Relaxed structures from a DFT study of an O vacancy near the interface of HfO2/SiO2 on Si0.75Ge0.25(001) strained to Si

They can include metastable forms and reference structures, such as a clean host or a free molecule. Learned potentials proposed many of the starting structures, and made any amorphous part.

A reaction's end (Ge22H6Hf33O129Si100), relaxed in HSE06:
290
Lattice="10.8885 0 0 0 10.8885 0 1.0626 -0.3853 38.1647" pbc="T T T"
O 2.847 2.754 0.109
Si 4.049 3.851 0.241
O 8.317 8.13 0.158
Si 9.48 9.263 0.218
Si 1.599 1.738 0.344
Si 2.002 7.06 0.302
Si 4.072 9.386 0.295
Si 7.207 6.979 0.417
Si 7.499 1.795 0.508
Si 9.135 3.558 0.51
Si 0.248 8.132 1.513
Ge 2.83 0.05 1.561
Si 8.515 0.043 1.647
Si 5.676 2.768 1.628
Si 3.07 5.502 1.644
Ge 5.587 8.175 1.645
Ge 8.302 5.383 1.749
Ge 0.065 2.744 1.778
Si 4.298 1.367 2.953
Ge 1.558 4.207 3.002
Si 9.814 6.782 2.97
Si 1.521 9.513 2.983
Ge 7.021 9.608 2.98
Si 6.915 4.084 3.148
Si 4.335 6.795 3.121
Si 9.766 1.282 3.187
Si 5.614 0.034 4.383
Ge 2.931 2.73 4.362
Si 8.347 2.706 4.433
Si 0.202 5.5 4.441
Si 2.913 8.191 4.377
Ge 8.405 8.151 4.352
Si 5.65 5.464 4.524
Si 0.26 10.833 4.478
Si 1.59 1.359 5.807
Si 6.976 1.361 5.758
Si 4.258 4.096 5.789
Si 9.737 4.088 5.783
Si 1.568 6.846 5.759
Si 7.044 6.822 5.828
Si 4.287 9.539 5.773
Si 9.743 9.509 5.778
Ge 8.359 -0.004 7.136
Ge 5.609 2.708 7.148
Si 2.969 0.034 7.167
Si 0.211 2.723 7.159
Ge 2.907 5.473 7.163
Si 8.413 5.465 7.172
Ge 11.07 8.138 7.174
Si 5.66 8.186 7.166
Si 9.741 1.362 8.524
Si 1.546 4.091 8.546
Ge 7 4.111 8.537
Si 4.32 6.811 8.543
Ge 1.571 9.56 8.543
Si 4.292 1.359 8.592
Si 9.726 6.788 8.603
Si 7.013 9.527 8.558
Si 5.696 0.015 9.93
Si 11.038 -0.004 9.909
Ge 8.358 2.688 9.945
Si 2.946 2.783 9.904
Si 11.099 5.43 9.944
Si 5.634 5.459 9.938
Si 8.364 8.18 9.939
Ge 2.964 8.165 9.953
Si 1.547 1.388 11.138
Si 9.703 4.1 11.278
Si 1.565 6.786 11.319
Si 6.986 6.824 11.274
Si 4.38 9.55 11.282
Si 9.699 9.54 11.349
Si 7.005 1.328 11.394
Si 4.316 4.102 11.351
Ge 2.969 0.098 12.5
Ge 11.038 2.641 12.555
Si 2.986 5.52 12.694
Ge 8.34 5.474 12.674
Ge 5.682 8.172 12.742
Si 11.097 8.163 12.662
Si 8.34 -0.032 12.802
Si 5.667 2.719 12.754
Si 1.663 9.56 13.846
Ge 1.566 4.058 13.869
Si 4.295 1.322 14.072
Si 9.757 1.303 14.099
Si 6.999 4.097 14.135
Si 9.742 6.846 14.066
Si 4.247 6.886 14.185
Ge 7.033 9.503 14.337
Si 2.628 2.473 15.216
Si 10.942 5.228 15.214
Si 0.556 0.121 15.265
Si 8.718 2.999 15.334
Si 3.272 8.745 15.341
Si 5.849 5.724 15.446
Si 5.056 10.4 15.383
Si 8.243 7.815 15.62
O 1.589 1.309 15.7
O 9.844 4.12 15.784
O 7.06 6.728 15.888
H 0.8 5.844 16.332
O 2.994 3.286 16.566
O 11.209 10.137 16.639
O 8.171 2.369 16.729
H 5.297 -0.067 16.793
O 2.518 8.62 16.826
O 5.134 5.323 16.853
O 8.89 8.07 17.112
H 10.697 1.766 17.572
H 10.245 1.193 17.693
Si 1.284 9.3 17.655
Si 2.504 3.369 18.103
O 9.922 5.859 18.142
Si 8.023 2.941 18.248
O 6.519 3.604 18.229
O 0.953 3.928 18.185
Si 5.277 4.642 18.304
Si 9.775 7.461 18.338
O 11.235 8.161 18.327
O 2.594 1.889 18.726
Si 10.287 4.351 18.681
O 3.768 4.191 18.759
O 1.907 10.238 18.822
O 7.762 1.67 19.218
O 5.812 5.641 19.469
Si 2.019 0.73 19.671
O 9.034 7.755 19.777
O 11.412 1.228 20.082
O 6.657 10.204 20.113
O 10.489 4.496 20.275
Si 7.567 0.639 20.439
O 9.107 0.196 20.749
O 2.905 0.569 21.007
Si 6.323 5.216 20.953
O 7.765 4.543 21.203
Si 10.385 1 21.275
Si 9.19 7.982 21.377
Hf 6 8.851 21.397
O 5.245 4.169 21.595
O 6.352 6.68 21.667
O 7.042 1.304 21.805
O 3.235 5.776 21.821
O 10.348 8.925 21.808
Hf 9.644 4.433 21.985
O 4.176 8.246 22.038
O 10.014 2.381 22.115
O 9.287 6.557 22.205
O 7.832 8.568 22.157
O 2.813 3.162 22.318
Si 3.854 4.378 22.349
O 1.575 7.732 22.289
O 11.088 0.271 22.534
Si 3.03 7.21 22.519
O 5.449 10.257 22.721
Hf 3.093 1.048 22.922
O 11.241 4.805 23.282
Hf 0.707 9.231 23.299
O 2.609 9.965 23.44
Hf 7.543 6.64 23.474
Hf 6.559 0.873 23.68
O 4.848 1.93 23.724
O 1.57 1.836 23.903
O 3.811 4.606 24.004
O 6.443 5.013 23.981
Hf 10.423 1.544 24.148
O 8.82 4.865 24.099
O 8.39 1.984 24.191
O 3.347 7.219 24.192
O 5.873 7.608 24.236
Hf 1.814 3.847 24.329
Hf 4.451 9.197 24.276
O 11.45 7.826 24.815
Hf 10.399 6.034 24.873
O 8.712 7.441 24.928
O 10.63 10.605 24.912
O 6.202 10.17 25.05
O 3.688 0.339 25.241
Hf 7.471 3.616 25.186
Hf 5.021 5.917 25.152
O 10.981 3.082 25.427
O 1.353 5.493 25.598
O 6.538 1.693 25.68
Hf 4.502 2.19 25.864
O 2.686 3.023 26.054
O 5.558 4.014 26.096
Hf 2.14 7.319 26.168
O 3.691 8.776 26.172
O 6.686 6.262 26.491
O 3.731 6.029 26.669
O 8.589 9.765 26.68
O 9.768 5.997 26.754
Hf 6.807 -0.244 26.912
Hf 8.287 7.577 26.931
O 1.442 0.773 27.026
O 1.269 9.119 27.034
Hf 10.509 10.42 26.958
O 7.966 3.753 27.077
Hf 3.005 10.469 27.069
O 9.914 1.453 27.199
Hf 0.926 2.712 27.322
O 4.674 0.905 27.512
O 6.484 8.825 27.718
Hf 6.497 4.92 28.065
O 1.919 6.894 28.223
O 9.965 7.935 28.168
O 7.246 1.141 28.337
O 10.371 3.913 28.359
Hf 8.86 2.495 28.54
O 2.228 3.784 28.484
O 4.893 3.685 28.639
Hf 3.363 5.468 28.654
O 8.015 6.175 28.705
Hf 9.946 5.859 28.897
O 5.202 6.4 29.005
O 2.762 9.707 29.035
O 10.609 10.324 29.037
Hf 0.821 8.508 29.137
Hf 5.581 1.881 29.361
O 0.908 1.868 29.525
O 7.286 3.462 29.571
Hf 5.758 8.337 29.551
O 5.392 10.483 29.808
O 3.718 1.505 30.061
O 11.047 6.937 30.269
O 9.253 1.863 30.427
Hf 2.346 2.968 30.365
O 2.88 5.106 30.537
O 7.369 8.216 30.535
Hf 10.883 0.482 30.747
Hf 3.596 10.362 30.683
O 9.535 4.638 30.918
O 0.897 9.353 31.046
O 4.406 8.48 31.059
O 5.847 2.488 31.406
Hf 7.919 3.234 31.56
O 1.937 0.84 31.765
O 1.058 3.68 31.829
Si 10.576 4.487 32.131
Si 7.707 8.406 32.1
O 3.506 3.386 32.221
O 7.067 4.916 32.248
Hf 11.154 7.859 32.303
O 9.873 0.092 32.44
O 2.392 7.209 32.423
O 9.165 7.845 32.358
O 7.459 9.949 32.483
Hf 2.51 5.182 32.619
Si 4.823 2.594 32.675
O 7.81 1.702 32.798
O 11.235 5.806 32.773
O 6.504 7.585 32.916
O 3.209 9.835 32.862
O 4.242 1.116 33.042
Si 8.405 0.242 33.089
O 4.729 5.949 33.106
Hf 4.051 7.948 33.124
Si 2.737 0.468 33.153
O 9.772 3.577 33.242
Si 6.376 5.936 33.254
O 5.422 3.302 34.015
O 11.182 8.703 34.099
O 1.915 0.776 34.469
O 2.437 5.194 34.579
O 8.26 0.056 34.711
O 7.185 5.839 34.666
Si 9.982 3.42 34.9
O 3.417 7.602 34.98
O 11.507 2.872 35.245
O 8.796 2.484 35.431
O 9.625 4.893 35.442
O 9.262 7.448 35.414
O 3.483 2.518 35.5
Si 5.107 2.776 35.541
Si 10.756 8.122 35.532
Si 1.952 1.942 35.603
Si 8.484 6.047 35.629
Si 2.443 6.44 35.603
Si 7.804 1.226 35.723
O 6.194 1.553 35.666
O 11.827 6.969 35.889
O 5.44 3.76 36.8
O 10.811 9.189 36.787
O 1.866 1.243 37.059
O 2.848 5.865 37.071
O 7.866 5.979 37.127
O 8.112 0.766 37.23
H 5.788 9.575 37.256
H 10.688 3.605 37.354
O 4.016 7.911 37.989

A reaction's end (Ge22H6Hf33O129Si100), relaxed in HSE06:
290
Lattice="10.8885 0 0 0 10.8885 0 1.0626 -0.3853 38.1647" pbc="T T T"
O 2.849 2.78 0.107
Si 4.056 3.872 0.235
O 8.322 8.152 0.154
Si 9.488 9.282 0.212
Si 1.607 1.759 0.347
Si 2.012 7.082 0.3
Si 4.077 9.412 0.295
Si 7.215 6.999 0.416
Si 7.509 1.817 0.508
Si 9.144 3.583 0.509
Si 0.258 8.158 1.513
Ge 2.84 0.076 1.566
Si 8.529 0.068 1.647
Si 5.686 2.794 1.627
Si 3.083 5.528 1.643
Ge 5.596 8.202 1.643
Ge 0.075 2.773 1.779
Ge 8.313 5.409 1.752
Si 4.307 1.399 2.956
Ge 1.568 4.238 3.004
Si 9.822 6.813 2.973
Si 1.527 9.543 2.988
Ge 7.03 9.638 2.981
Si 4.344 6.826 3.122
Si 9.775 1.312 3.189
Si 6.922 4.114 3.151
Si 5.627 0.069 4.387
Si 8.357 2.739 4.438
Ge 2.944 2.765 4.367
Si 0.214 5.535 4.445
Si 2.924 8.225 4.38
Ge 8.416 8.186 4.357
Si 0.271 -0.019 4.484
Si 5.662 5.5 4.528
Si 1.6 1.399 5.815
Si 6.987 1.397 5.765
Si 4.27 4.135 5.797
Si 9.746 4.127 5.789
Si 1.577 6.884 5.765
Si 7.055 6.861 5.834
Si 9.753 9.549 5.785
Si 4.298 9.578 5.778
Ge 8.37 0.036 7.147
Si 2.982 0.077 7.174
Si 0.224 2.768 7.168
Ge 5.626 2.751 7.158
Ge 2.918 5.515 7.17
Si 8.425 5.508 7.181
Si 5.672 8.229 7.173
Ge 11.083 8.181 7.182
Si 9.751 1.409 8.532
Si 4.332 6.855 8.55
Si 4.304 1.407 8.6
Si 1.554 4.142 8.56
Ge 7.016 4.157 8.553
Si 9.736 6.835 8.613
Ge 1.583 9.606 8.552
Si 7.022 9.57 8.572
Si 11.05 0.047 9.916
Si 5.71 0.07 9.941
Si 2.959 2.834 9.914
Ge 8.382 2.742 9.963
Si 5.643 5.507 9.95
Si 11.111 5.488 9.961
Ge 2.982 8.214 9.96
Si 8.373 8.222 9.956
Si 1.558 1.442 11.145
Si 9.725 4.156 11.304
Si 1.58 6.848 11.335
Si 6.995 6.863 11.295
Si 4.393 9.602 11.289
Si 7.018 1.388 11.407
Si 4.323 4.155 11.368
Si 9.709 9.595 11.357
Ge 2.978 0.152 12.502
Ge 11.078 2.709 12.58
Ge 8.339 5.508 12.705
Si 2.996 5.578 12.715
Si 11.115 8.234 12.674
Si 8.358 0.032 12.809
Si 5.677 2.774 12.774
Ge 5.7 8.235 12.753
Ge 1.597 4.12 13.923
Si 1.658 9.654 13.87
Si 4.301 1.369 14.076
Si 9.769 1.382 14.101
Si 9.753 6.908 14.055
Si 6.993 4.137 14.19
Si 4.252 6.96 14.193
Ge 7.049 9.575 14.345
Si 10.913 5.274 15.214
Si 0.57 0.247 15.291
Si 2.691 2.547 15.27
Si 3.261 8.813 15.345
Si 8.709 3.016 15.393
Si 5.062 10.453 15.395
Si 5.872 5.823 15.45
Si 8.284 7.901 15.615
O 1.594 1.437 15.756
O 9.808 4.174 15.783
O 7.104 6.811 15.853
H 0.771 5.909 16.316
O 3.183 3.3 16.622
O 11.196 10.3 16.68
H 5.301 -0.006 16.801
O 8.23 2.261 16.769
O 2.465 8.686 16.807
O 5.209 5.501 16.904
O 8.927 8.144 17.11
O 5.998 3.176 17.743
Si 1.291 9.44 17.658
Si 7.417 2.514 18.146
Si 2.709 3.508 18.152
H 10.018 3.492 18.242
O 1.393 4.42 18.234
Si 5.339 4.573 18.204
O 10.099 6.017 18.181
Si 9.806 7.593 18.364
O 11.22 8.379 18.413
Si 10.759 4.636 18.733
O 2.599 2.067 18.836
O 2.02 10.38 18.752
O 3.893 4.342 18.864
O 7.114 1.166 18.965
H 8.147 3.42 19.025
O 6.261 5.236 19.356
Si 2.037 0.822 19.673
O 8.996 7.781 19.781
O 11.393 1.222 20.037
O 6.636 9.87 20.177
O 10.715 4.695 20.338
Si 7.412 0.405 20.355
O 9.039 0.3 20.498
O 2.89 0.588 21.017
Si 6.423 5.058 20.953
Si 10.312 0.999 21.186
O 7.828 4.45 21.419
Si 9.176 7.958 21.38
Hf 5.948 8.668 21.531
O 5.242 4.113 21.561
O 6.348 6.567 21.568
O 6.979 1.109 21.736
O 3.201 5.715 21.835
O 10.325 8.931 21.763
O 10.007 2.388 22.038
Hf 9.764 4.434 21.976
O 4.07 8.179 22.016
O 9.328 6.532 22.196
O 7.833 8.467 22.238
O 2.837 3.11 22.344
Si 3.868 4.335 22.347
O 1.488 7.644 22.343
O 10.934 0.238 22.479
Si 2.954 7.14 22.54
O 5.331 10.22 22.743
Hf 3.128 0.993 22.927
O 11.292 4.778 23.312
Hf 0.651 9.207 23.298
Hf 7.586 6.553 23.442
O 2.545 9.925 23.436
Hf 6.545 0.789 23.657
O 4.878 1.904 23.731
O 1.557 1.768 23.855
O 3.834 4.569 24.002
O 6.457 4.96 23.983
Hf 10.408 1.505 24.095
O 8.373 1.922 24.127
O 8.862 4.812 24.107
O 5.851 7.563 24.102
O 3.315 7.179 24.209
Hf 1.838 3.777 24.334
Hf 4.396 9.162 24.291
O 11.429 7.795 24.838
Hf 10.415 5.987 24.897
O 8.693 7.371 24.922
O 10.629 10.578 24.891
O 6.199 10.103 25.04
Hf 5.03 5.89 25.132
O 3.697 0.284 25.219
Hf 7.486 3.555 25.151
O 10.993 3.024 25.408
O 1.365 5.44 25.623
O 6.561 1.626 25.673
Hf 4.531 2.151 25.861
O 2.702 2.959 26.044
O 5.573 3.969 26.081
Hf 2.138 7.276 26.172
O 3.694 8.734 26.195
O 6.664 6.253 26.475
O 3.746 5.987 26.658
O 8.598 9.726 26.661
O 9.773 5.966 26.768
Hf 8.286 7.542 26.927
Hf 10.515 10.392 26.948
Hf 6.818 10.609 26.896
O 1.443 0.739 27.018
O 7.97 3.719 27.048
O 1.268 9.088 27.034
Hf 3.005 10.435 27.073
O 9.915 1.422 27.196
Hf 0.922 2.678 27.316
O 4.677 0.863 27.501
O 6.495 8.795 27.718
Hf 6.493 4.884 28.034
O 1.933 6.869 28.227
O 9.96 7.902 28.176
O 7.246 1.106 28.328
O 10.369 3.882 28.354
Hf 8.855 2.467 28.528
O 2.229 3.752 28.473
O 4.897 3.648 28.618
Hf 3.37 5.436 28.647
O 8.006 6.143 28.688
Hf 9.939 5.828 28.906
O 5.207 6.366 28.999
O 2.759 9.688 29.035
O 10.607 10.297 29.026
Hf 0.817 8.478 29.134
Hf 5.584 1.848 29.355
O 0.91 1.839 29.516
Hf 5.763 8.303 29.546
O 7.286 3.438 29.556
O 5.395 10.458 29.807
O 3.72 1.48 30.054
O 11.051 6.906 30.269
O 9.253 1.841 30.417
Hf 2.346 2.942 30.359
O 2.887 5.073 30.532
O 7.373 8.194 30.534
Hf 10.881 0.457 30.738
Hf 3.601 10.339 30.681
O 9.534 4.619 30.912
O 0.889 9.329 31.04
O 4.408 8.456 31.052
O 5.845 2.47 31.397
Hf 7.917 3.214 31.549
O 1.938 0.818 31.761
O 1.057 3.659 31.819
Si 10.577 4.467 32.125
Si 7.711 8.386 32.1
O 3.503 3.359 32.222
O 7.072 4.897 32.246
Hf 11.157 7.837 32.302
O 9.874 0.078 32.437
O 2.397 7.185 32.415
O 9.169 7.822 32.357
O 7.465 9.928 32.488
Hf 2.512 5.16 32.617
Si 4.825 2.572 32.67
O 7.809 1.684 32.789
O 11.238 5.783 32.771
O 6.505 7.566 32.913
O 3.209 9.815 32.856
O 4.247 1.093 33.035
Si 8.408 0.228 33.089
Si 2.739 0.449 33.149
O 4.734 5.928 33.105
Hf 4.056 7.927 33.117
O 9.773 3.561 33.237
Si 6.382 5.917 33.253
O 5.427 3.284 34.007
O 11.188 8.692 34.092
O 1.924 0.764 34.469
O 2.442 5.188 34.579
O 8.263 0.051 34.713
O 7.192 5.826 34.666
Si 9.986 3.413 34.895
O 3.421 7.595 34.973
O 11.512 2.863 35.239
O 8.798 2.481 35.427
O 9.631 4.888 35.436
O 9.269 7.444 35.409
O 3.489 2.513 35.494
Si 5.113 2.771 35.538
Si 10.762 8.12 35.529
Si 1.959 1.935 35.6
Si 8.492 6.043 35.628
Si 2.447 6.437 35.6
Si 7.809 1.223 35.725
O 6.199 1.548 35.67
O 11.831 6.965 35.886
O 5.446 3.765 36.789
O 10.82 9.193 36.777
O 1.874 1.248 37.062
O 2.859 5.879 37.074
O 7.878 5.985 37.128
O 8.122 0.775 37.234
H 5.79 9.604 37.256
H 10.697 3.631 37.353
O 4.021 7.937 37.984

A reaction's end (Ge22H4Hf33O129Si100), relaxed in HSE06:
288
Lattice="10.8885 0 0 0 10.8885 0 1.0626 -0.3853 38.1647" pbc="T T T"
O 2.846 2.754 0.109
Si 4.048 3.85 0.241
O 8.316 8.129 0.157
Si 9.48 9.262 0.217
Si 1.598 1.738 0.343
Si 2.002 7.06 0.301
Si 4.071 9.387 0.296
Si 7.207 6.978 0.417
Si 7.498 1.794 0.507
Si 9.134 3.557 0.51
Si 0.248 8.13 1.513
Ge 2.828 0.05 1.562
Si 8.515 0.042 1.646
Si 5.676 2.767 1.628
Si 3.07 5.502 1.643
Ge 5.587 8.174 1.644
Ge 0.064 2.744 1.777
Ge 8.301 5.381 1.75
Si 4.297 1.367 2.953
Ge 1.557 4.207 3.001
Si 9.813 6.781 2.971
Si 1.519 9.513 2.984
Ge 7.02 9.608 2.979
Si 6.913 4.083 3.15
Si 4.334 6.795 3.12
Si 9.764 1.281 3.186
Si 5.613 0.033 4.383
Ge 2.93 2.73 4.362
Si 8.346 2.705 4.434
Si 0.202 5.499 4.442
Si 2.912 8.19 4.377
Ge 8.403 8.15 4.352
Si 5.648 5.464 4.525
Si 0.257 10.833 4.479
Si 1.588 1.36 5.807
Si 6.975 1.359 5.758
Si 4.256 4.096 5.79
Si 9.736 4.088 5.783
Si 1.566 6.845 5.76
Si 7.042 6.822 5.828
Si 4.286 9.539 5.773
Si 9.74 9.509 5.779
Ge 8.355 -0.007 7.139
Ge 5.609 2.707 7.147
Si 2.967 0.035 7.166
Si 0.21 2.724 7.161
Ge 2.905 5.472 7.165
Si 8.411 5.465 7.172
Ge 11.068 8.138 7.174
Si 5.657 8.186 7.167
Si 9.737 1.363 8.524
Ge 6.999 4.111 8.537
Si 4.318 6.81 8.544
Ge 1.569 9.561 8.541
Si 4.291 1.359 8.591
Si 1.544 4.093 8.551
Si 9.723 6.788 8.603
Si 7.008 9.524 8.564
Si 5.689 0.015 9.933
Si 11.035 -0.003 9.907
Ge 8.354 2.688 9.946
Si 2.949 2.783 9.905
Si 11.095 5.433 9.947
Si 5.634 5.459 9.94
Si 8.36 8.174 9.945
Ge 2.961 8.166 9.951
Si 1.548 1.387 11.132
Si 9.699 4.101 11.279
Si 1.561 6.794 11.319
Si 6.984 6.816 11.285
Si 4.372 9.548 11.285
Si 9.695 9.541 11.347
Si 6.998 1.33 11.396
Si 4.319 4.103 11.354
Ge 2.957 0.094 12.503
Ge 11.044 2.645 12.545
Si 2.986 5.527 12.688
Ge 8.334 5.459 12.69
Ge 5.678 8.173 12.745
Si 11.093 8.171 12.665
Si 8.333 -0.033 12.797
Si 5.665 2.717 12.765
Ge 1.567 4.067 13.859
Si 1.647 9.572 13.863
Si 4.284 1.317 14.071
Si 9.76 1.304 14.078
Si 9.738 6.848 14.063
Si 7 4.078 14.166
Si 4.24 6.888 14.186
Ge 7.029 9.506 14.339
Si 2.621 2.483 15.209
Si 10.948 5.237 15.208
Si 0.541 0.143 15.285
Si 8.749 2.98 15.344
Si 3.26 8.75 15.342
Si 5.843 5.724 15.445
Si 5.049 10.4 15.386
Si 8.239 7.814 15.617
O 1.557 1.349 15.707
O 9.854 4.127 15.776
O 7.052 6.731 15.878
H 0.808 5.85 16.327
O 3.013 3.292 16.553
O 11.189 10.211 16.691
H 5.29 -0.065 16.795
O 8.315 2.292 16.757
O 2.487 8.64 16.817
O 5.127 5.337 16.855
O 8.883 8.054 17.112
Si 1.266 9.321 17.664
Si 2.531 3.353 18.093
O 6.583 3.608 18.123
O 9.941 5.849 18.143
Si 8.077 2.922 18.241
O 0.985 3.924 18.189
Si 5.317 4.614 18.28
Si 9.774 7.45 18.336
O 11.223 8.17 18.32
O 2.605 1.867 18.701
Si 10.321 4.343 18.683
O 3.818 4.14 18.752
O 1.912 10.223 18.844
O 7.753 1.691 19.239
O 5.854 5.591 19.459
Si 2.011 0.732 19.663
O 9.032 7.742 19.775
O 11.392 1.235 20.037
O 6.657 10.206 20.115
O 10.512 4.498 20.278
Si 7.569 0.64 20.445
O 9.107 0.192 20.748
O 2.885 0.587 21.008
Si 6.336 5.2 20.958
O 7.777 4.53 21.218
Si 10.391 1.001 21.257
Si 9.194 7.977 21.373
Hf 6.005 8.849 21.397
O 5.251 4.161 21.602
O 6.357 6.672 21.657
O 7.046 1.3 21.813
O 3.245 5.775 21.819
O 10.351 8.924 21.8
Hf 9.658 4.432 21.984
O 4.18 8.245 22.03
O 10.021 2.379 22.104
O 9.296 6.555 22.205
O 7.837 8.561 22.155
O 2.815 3.165 22.323
O 1.58 7.73 22.284
Si 3.859 4.378 22.352
O 11.106 0.274 22.512
Si 3.036 7.21 22.515
O 5.453 10.255 22.722
Hf 3.095 1.048 22.922
O 11.249 4.805 23.283
Hf 0.712 9.232 23.29
O 2.615 9.964 23.437
Hf 7.549 6.637 23.47
Hf 6.562 0.871 23.684
O 4.852 1.93 23.726
O 1.576 1.835 23.905
O 3.815 4.608 24.006
O 6.448 5.012 23.981
Hf 10.428 1.545 24.135
O 8.827 4.863 24.099
O 8.396 1.985 24.189
O 3.351 7.221 24.189
O 5.878 7.607 24.228
Hf 1.82 3.846 24.332
Hf 4.454 9.197 24.276
O 11.455 7.827 24.809
Hf 10.403 6.035 24.871
O 8.713 7.439 24.925
O 10.632 10.606 24.899
O 6.206 10.167 25.053
O 3.693 0.338 25.24
Hf 7.479 3.615 25.184
Hf 5.027 5.919 25.152
O 10.984 3.079 25.423
O 1.356 5.493 25.599
O 6.543 1.691 25.681
Hf 4.508 2.19 25.865
O 2.691 3.023 26.055
O 5.564 4.014 26.095
Hf 2.144 7.319 26.164
O 3.696 8.776 26.172
O 6.688 6.263 26.491
O 3.735 6.029 26.666
O 8.595 9.765 26.677
O 9.771 5.998 26.752
Hf 6.813 -0.245 26.913
Hf 8.29 7.577 26.929
O 1.446 0.772 27.021
O 1.271 9.119 27.029
Hf 10.515 10.423 26.951
O 7.97 3.753 27.076
Hf 3.009 10.468 27.068
O 9.918 1.453 27.199
Hf 0.927 2.711 27.32
O 4.677 0.904 27.511
O 6.491 8.824 27.718
Hf 6.499 4.919 28.063
O 1.923 6.895 28.22
O 9.967 7.933 28.169
O 7.249 1.14 28.337
O 10.374 3.913 28.357
Hf 8.863 2.495 28.54
O 2.229 3.784 28.483
O 4.896 3.683 28.636
Hf 3.365 5.468 28.651
O 8.017 6.174 28.703
Hf 9.948 5.859 28.897
O 5.204 6.399 29.003
O 2.763 9.707 29.033
O 10.612 10.324 29.031
Hf 0.822 8.507 29.134
Hf 5.583 1.88 29.36
O 0.911 1.866 29.522
O 7.288 3.462 29.57
Hf 5.761 8.335 29.55
O 5.394 10.481 29.807
O 3.721 1.504 30.061
O 11.05 6.935 30.268
O 9.256 1.863 30.426
Hf 2.348 2.968 30.363
O 2.883 5.105 30.535
O 7.371 8.214 30.535
Hf 10.885 0.48 30.743
Hf 3.599 10.361 30.682
O 9.536 4.638 30.916
O 0.896 9.352 31.043
O 4.408 8.48 31.058
O 5.849 2.487 31.405
Hf 7.921 3.233 31.559
O 1.938 0.839 31.762
O 1.059 3.68 31.826
Si 10.578 4.486 32.129
Si 7.709 8.404 32.1
O 3.508 3.385 32.219
O 7.069 4.916 32.247
Hf 11.155 7.859 32.302
O 9.875 0.091 32.437
O 2.394 7.208 32.421
O 9.167 7.843 32.358
O 7.461 9.948 32.483
Hf 2.512 5.182 32.617
Si 4.824 2.593 32.673
O 7.812 1.701 32.796
O 11.237 5.805 32.772
O 6.505 7.584 32.916
O 3.209 9.834 32.861
O 4.243 1.115 33.04
Si 8.408 0.242 33.087
O 4.73 5.948 33.105
Hf 4.053 7.947 33.123
Si 2.737 0.467 33.151
O 9.774 3.576 33.24
Si 6.377 5.935 33.254
O 5.423 3.302 34.014
O 11.182 8.702 34.098
O 1.916 0.776 34.467
O 2.439 5.193 34.578
O 8.263 0.056 34.71
O 7.186 5.837 34.666
Si 9.984 3.419 34.898
O 3.418 7.601 34.979
O 11.509 2.872 35.243
O 8.798 2.484 35.43
O 9.627 4.893 35.44
O 9.263 7.447 35.413
O 3.485 2.517 35.499
Si 5.109 2.775 35.54
Si 10.757 8.121 35.531
Si 1.953 1.942 35.601
Si 8.485 6.046 35.629
Si 2.444 6.44 35.601
Si 7.806 1.226 35.721
O 6.196 1.552 35.664
O 11.827 6.968 35.886
O 5.44 3.758 36.799
O 10.812 9.187 36.787
O 1.866 1.242 37.057
O 2.848 5.865 37.071
O 7.867 5.976 37.127
O 8.112 0.766 37.228
H 5.787 9.577 37.256
H 10.687 3.605 37.354
O 4.015 7.913 37.988
